Relaxed surfaces of Zr2Co2Zn (P4/mbm)

Miller indices refer to the conventional cell with roughly a = 7.0 Å, c = 3.2 Å. A slab's termination, or an adsorbate's site, needn't be the most stable one. Unless it was free, the lattice is the bulk crystal's, which may come from another functional.

A (201) slab (40 Co, 20 Zn and 40 Zr atoms), relaxed in r2SCAN:
100
Lattice="11.865 0 0 -3.7426 11.3253 0 0 0 25.7798" pbc="T T F"
Co 2.299 3.658 7.641
Co 6.361 9.32 7.641
Co 7.202 2.211 7.666
Co -0.602 7.873 7.666
Zr 9.278 0.386 7.884
Zr 4.666 2.248 7.882
Zr 1.474 6.048 7.884
Zr 8.727 7.91 7.882
Zn 4.363 5.335 8.249
Zn -3.441 10.998 8.249
Zn -1.543 5.379 8.255
Zn 2.518 11.042 8.255
Zr -0.113 2.687 8.481
Zr 7.356 4.827 8.483
Zr 3.948 8.35 8.481
Zr -0.448 10.489 8.483
Co 2.293 1.506 8.598
Co 9.214 2.891 8.591
Co 6.354 7.168 8.598
Co 1.41 8.554 8.591
Co 5.481 3.517 9.849
Co 0.529 4.886 9.834
Co -2.323 9.18 9.849
Co 4.59 10.548 9.834
Zr 7.38 1.662 10.145
Zr 2.876 3.645 10.135
Zr -0.424 7.324 10.145
Zr 6.937 9.308 10.135
Zn 10.304 1.025 10.508
Zn 4.394 1.056 10.511
Zn 2.501 6.688 10.508
Zn 8.455 6.719 10.511
Zr 1.455 0.482 10.832
Zr 9.94 4.005 10.834
Zr 5.516 6.144 10.832
Zr 2.136 9.668 10.834
Co 7.373 4.225 11.05
Co -0.431 9.887 11.05
Co 0.453 2.842 11.052
Co 4.514 8.504 11.052
Co 6.411 0.59 12.329
Co 3.578 4.894 12.327
Co -1.393 6.253 12.329
Co 7.639 10.556 12.327
Zr 0.992 5.013 12.537
Zr 5.054 10.676 12.537
Zr 5.492 3.005 12.551
Zr -2.311 8.667 12.551
Zn 2.509 2.39 12.89
Zn 8.441 2.39 12.89
Zn 0.637 8.052 12.89
Zn 6.57 8.052 12.89
Zr -0.475 1.775 13.229
Zr 8.086 5.429 13.243
Zr 3.586 7.437 13.229
Zr 0.282 11.092 13.243
Co 10.471 4.19 13.451
Co 5.5 5.549 13.453
Co 2.667 9.852 13.451
Co -2.303 11.211 13.453
Co 9.509 0.555 14.73
Co 4.564 1.938 14.728
Co 1.706 6.218 14.73
Co 8.625 7.6 14.728
Zr 6.942 0.775 14.946
Zr 3.562 4.298 14.947
Zr -0.862 6.437 14.946
Zr 7.623 9.961 14.947
Zn 0.623 3.724 15.269
Zn 6.578 3.754 15.271
Zn -1.226 9.417 15.271
Zn 4.685 9.386 15.269
Zr 2.142 1.134 15.644
Zr 9.502 3.118 15.635
Zr 6.203 6.797 15.644
Zr 1.698 8.78 15.635
Co 11.402 1.262 15.931
Co 8.549 5.557 15.946
Co 3.598 6.925 15.931
Co 0.745 11.219 15.946
Co 7.668 1.889 17.189
Co 2.724 3.274 17.182
Co -0.135 7.551 17.189
Co 6.785 8.937 17.182
Zr 5.131 2.092 17.299
Zr 1.722 5.616 17.297
Zr 9.192 7.755 17.299
Zr 5.784 11.278 17.297
Zn -1.244 5.063 17.525
Zn 4.715 5.107 17.531
Zn 2.818 10.726 17.525
Zn -3.088 10.77 17.531
Zr 0.352 2.532 17.898
Zr 7.604 4.394 17.896
Zr 4.413 8.195 17.898
Zr -0.199 10.056 17.896
Co 2.718 1.122 18.139
Co 9.681 2.569 18.114
Co 6.779 6.784 18.139
Co 1.877 8.232 18.114

A (211) slab (40 Co, 20 Zn and 40 Zr atoms, net moment 0.3 μB), relaxed in r2SCAN:
100
Lattice="10.367 0 0 -3.2125 13.6915 0 0 0 26.3984" pbc="T T F"
Zn 6.155 12.224 7.927
Co 5.851 1.127 8.433
Zr 3.65 2.591 8.394
Co -0.899 7.961 8.435
Zr 7.24 9.495 8.433
Co 9.421 2.908 8.48
Co 2.624 9.727 8.49
Zr -0.34 5.505 8.629
Zr 3.219 12.352 8.622
Zr 0.842 0.721 8.835
Zn 7.198 6.533 8.763
Zn 0.389 13.354 8.774
Co 1.26 3.298 8.933
Co 4.923 5.045 8.896
Zr 4.42 7.619 8.869
Co 4.845 10.221 8.919
Co -1.926 11.933 8.904
Zr 6.959 3.463 9.101
Zr 0.159 10.317 9.113
Zn 8.267 0.747 9.666
Zn 1.441 7.646 9.747
Zr 2.625 4.875 10.519
Co 4.781 3.396 10.558
Co 8.393 4.98 10.574
Co -1.982 10.247 10.592
Zr 6.207 11.668 10.638
Co 1.596 11.82 10.586
Zr 5.384 0.867 10.81
Zr -1.405 7.718 10.816
Zn 2.501 1.874 10.976
Zr -0.331 2.933 10.984
Zn 6.072 8.714 10.987
Zr 3.236 9.768 11.016
Co 0.186 0.405 11.216
Co 0.22 5.584 11.155
Co 3.756 7.251 11.193
Co 3.781 12.412 11.177
Zr 5.963 5.688 11.312
Zr -0.812 12.53 11.347
Zn 7.135 3.023 12.093
Zn 0.354 9.864 12.102
Zr 8.364 0.234 12.797
Co 3.769 5.535 12.829
Zr 1.573 7.096 12.786
Co 7.299 7.218 12.942
Co 7.36 12.387 12.881
Co 3.722 0.382 12.953
Zr 4.274 3.006 13.113
Zr 7.862 9.848 13.135
Zn 1.443 4.07 13.163
Zn 5.006 10.897 13.236
Zr 8.954 5.118 13.264
Zr 2.174 11.96 13.286
Co 5.939 0.893 13.446
Co 9.455 2.579 13.517
Co -0.85 7.748 13.456
Zr 1.297 1.041 13.601
Zr 4.875 7.871 13.613
Co 2.679 9.432 13.569
Zn 6.094 5.102 14.297
Zn -0.687 11.944 14.306
Zr 7.26 2.437 15.052
Zr 0.485 9.278 15.086
Co 9.475 0.87 15.182
Co 2.668 2.554 15.221
Co 2.693 7.715 15.206
Co 6.229 9.383 15.244
Zr 3.212 5.198 15.382
Zn 0.376 6.253 15.412
Zr 6.78 12.033 15.414
Zn 3.947 13.092 15.422
Zr 4.276 0.408 15.588
Zr 7.854 7.248 15.582
Co 4.853 3.146 15.812
Zr 0.242 3.298 15.76
Co 8.43 4.72 15.807
Co -1.945 9.986 15.824
Co 1.668 11.57 15.84
Zr 3.823 10.091 15.88
Zn 1.393 0.528 16.732
Zn 5.007 7.321 16.651
Zr 6.29 4.65 17.285
Zr -0.511 11.504 17.298
Co 8.374 3.033 17.494
Co 1.604 4.746 17.479
Zr 2.028 7.347 17.53
Co 1.525 9.922 17.502
Co 5.189 11.668 17.466
Zr 8.819 0.554 17.564
Zn 6.059 1.613 17.624
Zn -0.75 8.433 17.635
Zr 3.23 2.615 17.776
Zr 6.788 9.462 17.769
Co 3.824 5.24 17.909
Co 7.395 12.059 17.918
Co 3.809 0.148 17.966
Zr -0.791 5.471 17.965
Co 7.347 7.005 17.963
Zr 2.799 12.376 18.005
Zn 0.294 2.742 18.471

A (310) slab (24 Co, 12 Zn and 24 Zr atoms, net moment 3.4 μB), relaxed in r2SCAN:
60
Lattice="3.3319 0 0 0 21.9853 0 0 0 27.2066" pbc="T T F"
Co 0 17.746 7.453
Zr 1.666 2.645 7.89
Zr 1.666 6.279 7.927
Co 0 8.393 7.91
Co 0 13.573 8.036
Zn 0 11 8.291
Zn 0 0.068 8.389
Zr 1.666 15.981 8.539
Co 0 4.545 8.578
Zr 1.666 19.418 8.62
Co 0 2.296 9.702
Zr 1.666 9.024 9.805
Zr 1.666 12.957 10.017
Co 0 14.995 10.192
Zn 0 6.628 10.333
Zn 0 17.677 10.338
Co 0 20.376 10.321
Zr 1.666 0.582 10.742
Zr 1.666 4.175 10.729
Co 0 11.06 10.812
Co 0 8.936 11.861
Zr 1.666 15.803 11.996
Zr 1.666 19.379 12.207
Zn 0 2.299 12.544
Zn 0 13.308 12.493
Co 0 21.472 12.479
Co 0 5.046 12.556
Zr 1.666 7.161 12.799
Zr 1.666 10.799 12.916
Co 0 17.641 13.103
Co 0 15.541 14.103
Zr 1.666 0.398 14.29
Zr 1.666 4.035 14.407
Co 0 6.15 14.651
Zn 0 8.897 14.662
Co 0 11.709 14.728
Zn 0 19.873 14.714
Zr 1.666 13.802 14.999
Zr 1.666 17.379 15.21
Co 0 2.26 15.345
Co 0 0.137 16.395
Zr 1.666 7.022 16.477
Zr 1.666 10.614 16.465
Zn 0 4.568 16.874
Co 0 12.806 16.885
Zn 0 15.505 16.869
Co 0 18.186 17.015
Zr 1.666 20.225 17.189
Zr 1.666 2.173 17.401
Co 0 8.901 17.505
Co 0 6.651 18.629
Zr 1.666 13.764 18.586
Zr 1.666 17.2 18.668
Zn 0 11.128 18.817
Zn 0 0.197 18.915
Co 0 19.608 19.17
Co 0 2.803 19.297
Zr 1.666 4.917 19.279
Zr 1.666 8.552 19.317
Co 0 15.435 19.754

A (210) slab (32 Co, 16 Zn and 32 Zr atoms), relaxed in r2SCAN:
80
Lattice="3.3319 0 0 0 31.068 0 0 0 27.7637" pbc="T T F"
Zr 1.666 13.556 7.793
Zr 1.666 29.235 7.798
Zn 0 10.941 8.005
Zr 1.666 17.026 8.319
Zr 1.666 1.608 8.379
Co 0 19.128 8.595
Co 0 3.683 8.67
Co 0 15.22 8.732
Co 0 30.829 8.756
Zn 0 21.635 9.338
Zn 0 6.182 9.449
Co 0 8.787 9.426
Co 0 24.189 9.44
Co 0 28.384 9.527
Co 0 12.839 9.623
Zr 1.666 26.483 10.267
Zr 1.666 10.925 10.408
Zr 1.666 3.985 10.64
Zr 1.666 19.474 10.557
Zn 0 1.527 10.809
Zn 0 17.025 10.76
Zr 1.666 30.085 10.843
Zr 1.666 14.55 10.859
Zr 1.666 23.338 11.34
Zr 1.666 7.803 11.432
Co 0 21.356 11.831
Co 0 25.327 11.838
Co 0 5.833 11.946
Co 0 9.735 11.975
Zn 0 27.989 12.309
Zn 0 12.449 12.409
Co 0 19.098 12.575
Co 0 3.578 12.657
Co 0 15.165 12.77
Co 0 30.703 12.765
Zr 1.666 1.694 13.321
Zr 1.666 17.22 13.278
Zn 0 23.339 13.83
Zr 1.666 25.894 13.776
Zn 0 7.801 13.934
Zr 1.666 10.351 13.894
Zr 1.666 20.789 13.87
Zr 1.666 5.246 13.987
Zr 1.666 29.445 14.443
Zr 1.666 13.92 14.485
Co 0 0.436 14.999
Co 0 15.975 14.994
Co 0 27.562 15.107
Co 0 12.042 15.189
Zn 0 18.691 15.354
Zn 0 3.151 15.455
Co 0 21.405 15.789
Co 0 25.307 15.818
Co 0 5.813 15.926
Co 0 9.784 15.933
Zr 1.666 23.337 16.331
Zr 1.666 7.802 16.423
Zr 1.666 1.055 16.92
Zr 1.666 16.59 16.905
Zn 0 14.115 17.003
Zn 0 29.613 16.954
Zr 1.666 27.155 17.124
Zr 1.666 11.666 17.207
Zr 1.666 20.215 17.356
Zr 1.666 4.657 17.496
Co 0 18.301 18.14
Co 0 2.756 18.236
Co 0 6.951 18.324
Co 0 22.353 18.338
Zn 0 24.958 18.315
Zn 0 9.505 18.425
Co 0 0.311 19.007
Co 0 15.92 19.032
Co 0 27.457 19.094
Co 0 12.012 19.168
Zr 1.666 14.114 19.445
Zr 1.666 29.532 19.385
Zn 0 20.199 19.759
Zr 1.666 1.905 19.965
Zr 1.666 17.584 19.971

A (211) slab (40 Co, 20 Zn and 40 Zr atoms), relaxed in r2SCAN with the first 34 atoms held:
100
Lattice="10.367 0 0 -3.2125 13.6915 0 0 0 25.6678" pbc="T T F"
Zn 6.084 5.151 11.329
Zn -0.706 11.997 11.329
Co 9.478 0.876 12.144
Zr 7.274 2.427 12.059
Co 2.689 7.722 12.144
Zr 0.484 9.273 12.059
Co 2.66 2.561 12.199
Co 6.237 9.406 12.199
Zr 3.224 5.2 12.374
Zr 6.801 12.045 12.374
Zn 0.365 6.242 12.469
Zn 3.942 13.087 12.469
Zr 4.295 0.438 12.563
Zr 7.872 7.283 12.563
Co 4.859 3.077 12.738
Co -1.93 9.923 12.738
Co 8.408 4.761 12.794
Co 1.618 11.607 12.794
Zr 0.245 3.21 12.878
Zr 3.822 10.056 12.878
Zn 1.436 0.486 13.608
Zn 5.013 7.332 13.608
Zr 6.203 4.608 14.339
Zr -0.586 11.454 14.339
Co 8.408 3.058 14.423
Co 1.618 9.903 14.423
Co 1.589 4.742 14.479
Co 5.166 11.588 14.479
Zr 8.943 0.535 14.653
Zn 6.084 1.577 14.748
Zr 2.153 7.381 14.653
Zn -0.706 8.423 14.748
Zr 3.224 2.619 14.843
Zr 6.801 9.465 14.843
Co 4.685 3.47 7.714
Zr 2.551 4.909 7.666
Co -2.105 10.316 7.714
Zr 6.128 11.755 7.666
Co 8.306 5.139 7.784
Co 1.517 11.985 7.784
Zr 5.363 0.842 7.946
Zr -1.426 7.688 7.946
Zn 2.518 1.912 8.042
Zn 6.096 8.757 8.042
Zr -0.243 2.949 8.11
Zr 3.334 9.795 8.11
Co 0.281 0.55 8.202
Co 0.165 5.494 8.237
Co 3.858 7.396 8.202
Co 3.742 12.339 8.237
Zr 5.845 5.716 8.369
Zr -0.945 12.561 8.369
Zn 7.153 3.019 9.042
Zn 0.363 9.865 9.042
Zr 8.372 0.231 9.792
Co 3.732 5.51 9.836
Zr 1.582 7.077 9.792
Co 7.309 12.356 9.836
Co 3.735 0.322 9.865
Co 7.312 7.167 9.865
Zr 4.315 3.032 10.112
Zr 7.892 9.877 10.112
Zn 1.435 4.065 10.24
Zn 5.012 10.911 10.24
Zr 8.971 5.11 10.278
Zr 2.181 11.956 10.278
Co 5.944 0.905 10.427
Co -0.846 7.751 10.427
Co 9.484 2.579 10.479
Co 2.695 9.424 10.479
Zr 1.295 1.008 10.592
Zr 4.872 7.854 10.592
Co 3.772 0.072 15.106
Co 3.784 5.332 15.084
Zr -0.833 5.471 15.058
Co 7.35 6.918 15.106
Co 7.362 12.178 15.084
Zr 2.745 12.316 15.058
Zn 0.347 2.699 15.969
Zn 3.924 9.544 15.969
Zr 5.219 6.841 16.568
Zr -1.571 13.687 16.568
Co 7.318 0.075 16.767
Zr 7.787 2.728 16.824
Co 7.297 5.208 16.776
Co 0.528 6.92 16.767
Zr 0.997 9.574 16.824
Co 0.508 12.053 16.776
Zn 4.999 3.777 16.904
Zn -1.791 10.622 16.904
Zr 2.15 4.799 17.04
Zr 5.727 11.645 17.04
Co 9.537 0.572 17.171
Co 2.746 2.346 17.235
Co 2.747 7.418 17.171
Co 6.323 9.192 17.235
Zr 4.93 0.809 17.27
Zr 8.508 7.655 17.27
Zn -0.784 4.929 17.768
Zn 2.793 11.774 17.768

A (111) slab (32 Co, 16 Zn and 32 Zr atoms), relaxed in r2SCAN:
80
Lattice="9.817 0 0 0 11.9277 0 0 0 26.0536" pbc="T T F"
Co 6.198 1.781 7.822
Co 8.527 1.781 7.822
Zr 7.363 4.265 8.15
Zr 2.454 10.455 8.202
Co 2.454 0.999 8.3
Co 7.363 7.009 8.353
Zr 0.742 2.927 8.945
Zr 4.166 2.927 8.945
Zn 4.955 5.921 9.009
Zn 9.77 5.921 9.009
Zr 5.668 8.882 9.026
Zr 9.058 8.882 9.026
Zn 0.048 11.904 8.983
Zn 4.861 11.904 8.983
Co 7.363 10.992 9.259
Co 2.454 4.967 9.483
Zr 2.454 7.537 9.947
Zr 7.363 1.516 10.063
Co 6.095 3.821 10.232
Co 8.63 3.821 10.232
Co 1.183 9.854 10.174
Co 3.726 9.854 10.174
Zr 2.454 0.367 10.67
Zr 7.363 6.25 10.681
Co 2.454 3.019 10.926
Co 7.363 8.849 10.876
Zr 0.698 4.852 11.618
Zr 4.211 4.852 11.618
Zr 5.662 10.752 11.61
Zr 9.064 10.752 11.61
Zn 0.01 1.885 11.721
Zn 4.898 1.885 11.721
Zn 0.005 7.847 11.695
Zn 4.903 7.847 11.695
Co 2.454 6.788 12.354
Co 7.363 0.806 12.507
Zr 7.363 3.395 12.614
Zr 2.454 9.365 12.608
Co 1.269 11.735 13
Co 3.639 11.735 13
Co 6.178 5.777 13.052
Co 8.548 5.777 13.052
Zr 2.454 2.19 13.438
Zr 7.363 8.147 13.444
Co 2.454 4.778 13.544
Co 7.363 10.723 13.698
Zn 4.919 3.7 14.331
Zn 9.807 3.7 14.331
Zr 5.606 0.732 14.434
Zr 9.119 0.732 14.434
Zr 0.753 6.76 14.443
Zr 4.155 6.76 14.443
Zn 4.913 9.665 14.357
Zn 9.812 9.665 14.357
Co 7.363 2.567 15.127
Co 2.454 8.663 15.177
Zr 7.363 5.218 15.381
Zr 2.454 11.263 15.371
Co 1.188 1.763 15.819
Co 3.721 1.763 15.819
Co 6.091 7.658 15.879
Co 8.634 7.658 15.879
Zr 2.454 4.069 15.989
Zr 7.363 9.975 16.105
Co 7.363 0.618 16.571
Co 2.454 6.519 16.796
Zr 0.759 8.63 17.027
Zr 4.149 8.63 17.027
Zn 0.047 11.591 17.043
Zn 4.861 11.591 17.043
Zr 5.649 2.657 17.107
Zr 9.076 2.657 17.107
Zn 4.956 5.607 17.069
Zn 9.769 5.607 17.069
Co 7.363 4.58 17.749
Co 2.454 10.502 17.699
Zr 7.363 7.059 17.849
Zr 2.454 1.32 17.902
Co 1.29 3.805 18.231
Co 3.618 3.805 18.231

A (001) slab (32 Co, 16 Zn and 32 Zr atoms), relaxed in r2SCAN with the first 40 atoms held:
80
Lattice="9.817 0 0 0 9.8926 0 0 0 26.6616" pbc="T T F"
Zn 0 0 10.832
Zn 4.908 0 10.832
Co 2.454 1.294 10.832
Co 6.201 2.473 10.832
Co 8.524 2.473 10.832
Co 2.454 3.652 10.832
Zn 0 4.946 10.832
Zn 4.908 4.946 10.832
Co 7.363 6.241 10.832
Co 1.293 7.419 10.832
Co 3.616 7.419 10.832
Co 7.363 8.598 10.832
Zr 7.363 0.687 12.498
Zr 0.692 2.473 12.498
Zr 4.217 2.473 12.498
Zr 7.363 4.259 12.498
Zr 2.454 5.634 12.498
Zr 5.6 7.419 12.498
Zr 9.125 7.419 12.498
Zr 2.454 9.205 12.498
Zn 0 0 14.164
Zn 4.908 0 14.164
Co 2.454 1.294 14.164
Co 6.201 2.473 14.164
Co 8.524 2.473 14.164
Co 2.454 3.652 14.164
Zn 0 4.946 14.164
Zn 4.908 4.946 14.164
Co 7.363 6.241 14.164
Co 1.293 7.419 14.164
Co 3.616 7.419 14.164
Co 7.363 8.598 14.164
Zr 7.363 0.687 15.83
Zr 0.692 2.473 15.83
Zr 4.217 2.473 15.83
Zr 7.363 4.259 15.83
Zr 2.454 5.634 15.83
Zr 5.6 7.419 15.83
Zr 9.125 7.419 15.83
Zr 2.454 9.205 15.83
Co 2.454 1.245 7.48
Co 6.164 2.473 7.491
Co 8.561 2.473 7.491
Co 2.454 3.701 7.48
Co 7.363 6.192 7.48
Co 1.256 7.419 7.491
Co 3.653 7.419 7.491
Co 7.363 8.647 7.48
Zn 0 0 7.668
Zn 4.908 0 7.668
Zn 0 4.946 7.668
Zn 4.908 4.946 7.668
Zr 0.731 2.473 9.144
Zr 4.178 2.473 9.144
Zr 5.639 7.419 9.144
Zr 9.086 7.419 9.144
Zr 7.363 0.721 9.152
Zr 7.363 4.225 9.152
Zr 2.454 5.668 9.152
Zr 2.454 9.171 9.152
Zn 0 0 17.428
Zn 4.908 0 17.428
Zn 0 4.946 17.428
Zn 4.908 4.946 17.428
Co 2.454 1.198 17.574
Co 6.093 2.473 17.57
Co 8.632 2.473 17.57
Co 2.454 3.748 17.574
Co 7.363 6.144 17.574
Co 1.185 7.419 17.57
Co 3.724 7.419 17.57
Co 7.363 8.695 17.574
Zr 7.363 0.807 18.947
Zr 7.363 4.14 18.947
Zr 2.454 5.753 18.947
Zr 2.454 9.086 18.947
Zr 0.797 2.473 18.955
Zr 4.111 2.473 18.955
Zr 5.706 7.419 18.955
Zr 9.02 7.419 18.955

A (111) slab (32 Co, 16 Zn and 32 Zr atoms), relaxed in r2SCAN with the first 30 atoms held:
80
Lattice="9.817 0 0 0 11.9277 0 0 0 25.6697" pbc="T T F"
Co 2.454 4.796 10.922
Co 7.363 10.76 10.922
Zr 5.6 0.741 11.645
Zr 9.125 0.741 11.645
Zn 0 3.723 11.645
Zn 4.908 3.723 11.645
Zr 0.692 6.705 11.645
Zr 4.217 6.705 11.645
Zn 0 9.687 11.645
Zn 4.908 9.687 11.645
Co 7.363 2.649 12.368
Co 2.454 8.613 12.368
Zr 7.363 5.224 12.643
Zr 2.454 11.187 12.643
Co 1.293 1.672 13.027
Co 3.616 1.672 13.027
Co 6.201 7.636 13.027
Co 8.524 7.636 13.027
Zr 2.454 4.084 13.411
Zr 7.363 10.048 13.411
Co 7.363 0.694 13.685
Co 2.454 6.658 13.685
Zr 5.6 2.602 14.409
Zr 9.125 2.602 14.409
Zn 0 5.584 14.409
Zn 4.908 5.584 14.409
Zr 0.692 8.566 14.409
Zr 4.217 8.566 14.409
Zn 0 11.548 14.409
Zn 4.908 11.548 14.409
Co 6.191 3.621 7.703
Co 8.535 3.621 7.703
Co 1.282 9.585 7.703
Co 3.626 9.585 7.703
Zr 2.454 0.126 8.027
Zr 7.363 6.09 8.027
Co 2.454 2.882 8.244
Co 7.363 8.846 8.244
Zn 0.053 1.796 8.945
Zn 4.855 1.796 8.945
Zr 0.708 4.736 8.948
Zr 4.201 4.736 8.948
Zn 4.962 7.76 8.945
Zn 9.764 7.76 8.945
Zr 5.616 10.699 8.948
Zr 9.109 10.699 8.948
Co 7.363 0.774 9.419
Co 2.454 6.738 9.419
Zr 7.363 3.315 9.948
Zr 2.454 9.279 9.948
Co 6.172 5.715 10.225
Co 8.554 5.715 10.225
Co 1.263 11.679 10.225
Co 3.645 11.679 10.225
Zr 2.454 2.198 10.635
Zr 7.363 8.161 10.635
Co 7.363 4.461 15.187
Co 2.454 10.425 15.187
Zr 2.454 1.129 15.383
Zr 7.363 7.093 15.383
Co 1.185 3.604 15.861
Co 3.724 3.604 15.861
Co 6.093 9.568 15.861
Co 8.632 9.568 15.861
Zr 2.454 5.879 16.105
Zr 7.363 11.843 16.105
Co 7.363 2.5 16.555
Co 2.454 8.464 16.555
Zn 0.033 1.537 17.027
Zn 4.875 1.537 17.027
Zr 5.639 4.586 17.036
Zr 9.086 4.586 17.036
Zn 4.942 7.501 17.027
Zn 9.784 7.501 17.027
Zr 0.731 10.549 17.036
Zr 4.178 10.549 17.036
Co 2.454 0.543 17.72
Co 7.363 6.507 17.72
Zr 2.454 2.959 17.843
Zr 7.363 8.923 17.843
